Relaxed point defects in BiZn2Li3O6 (C2/m)

Each is one defect in a periodic cell, named by the atoms that it adds and removes. Nearby atoms may have rearranged, and its site needn't be the most stable one. Unless it was free, the lattice is the bulk crystal's, which may come from another functional.

One O vacancy (Bi8Li24O47Zn16), relaxed in r2SCAN+rVV10:
95
Lattice="-3.5198 0 9.7757 10.5991 0 0.0329 -15.8987 9.1852 -0.0493" pbc="T T T"
Bi 10.588 0 0.043
Zn -0.029 3.075 0.002
Bi -7.966 4.617 -0.001
Bi -2.667 4.568 0.015
Zn -5.328 6.111 -0.014
Zn -8.044 7.702 0.003
Zn 7.855 1.484 0.053
Bi 5.071 0 0.282
O -1.824 6.154 1.149
O -4.366 7.699 1.14
O 8.863 0 1.22
O 0.934 1.487 1.157
O 3.476 3.031 1.165
O -1.757 3.088 1.201
O -4.41 4.616 1.154
O 0.889 4.569 1.171
O -7.057 6.097 1.185
O -9.696 7.554 1.231
O 6.203 1.631 1.28
Li -3.522 2.946 2.438
Li 1.791 2.906 2.432
Li -6.15 4.69 2.438
Li -8.822 6.24 2.421
Li -3.509 6.279 2.415
Li -6.25 7.549 2.44
Li 7.064 0 2.491
Li -0.95 1.636 2.456
Li 4.546 1.914 2.516
Li -0.851 4.495 2.455
Li -11.353 7.272 2.467
Li 1.538 0 2.552
O -13.209 7.681 3.643
O 5.3 0 3.725
O -2.617 1.507 3.735
O 2.69 1.504 3.692
O -5.275 3.103 3.726
O 0.032 3.065 3.724
O -7.948 4.593 3.727
O -2.648 4.592 3.743
O -10.575 6.082 3.71
O -5.267 6.12 3.708
O -7.917 7.678 3.719
O -0.01 0 3.754
Bi -1.756 0 4.924
Bi 3.551 0 4.875
Zn -4.405 1.528 4.882
Zn 0.894 1.53 4.92
Zn -7.056 3.063 4.914
Zn -1.754 3.069 4.908
Bi -4.397 4.604 4.886
Bi 0.902 4.581 4.903
Zn -12.355 6.122 4.897
Zn -7.053 6.116 4.892
Zn -15.004 7.655 4.871
Zn -9.705 7.657 4.865
O -6.142 4.594 6.043
O -8.848 6.105 6.047
O -11.482 7.689 6.031
O 1.804 0 6.051
O 7.085 0 6.1
O -0.897 1.52 6.081
O 4.416 1.496 6.08
O -3.549 3.08 6.064
O 1.767 3.072 6.08
O -0.843 4.591 6.059
O -3.532 6.113 6.064
O -6.197 7.666 6.064
Li 5.382 0 7.316
Li -2.706 1.709 7.296
Li -5.339 2.958 7.337
Li 0.065 2.98 7.349
Li -7.929 4.565 7.334
Li -10.638 6.227 7.321
Li -5.235 6.205 7.332
Li -8.006 7.476 7.279
Li 0.084 0 7.38
Li -2.63 4.62 7.351
Li -13.331 7.688 7.412
Li 2.568 1.497 7.462
O -15.062 7.607 8.531
O -4.412 1.498 8.611
O 0.837 1.579 8.58
O -7.035 3.072 8.591
O -1.808 3.147 8.569
O -9.753 4.597 8.609
O -4.454 4.589 8.626
O -7.107 6.039 8.552
O -12.334 6.114 8.574
O -9.711 7.687 8.594
O -1.731 0 8.669
O 3.294 0 8.804
Zn -0.925 1.642 9.575
Zn -6.224 7.544 9.558
Zn -14.13 6.153 9.721
Zn 1.768 3.033 9.77
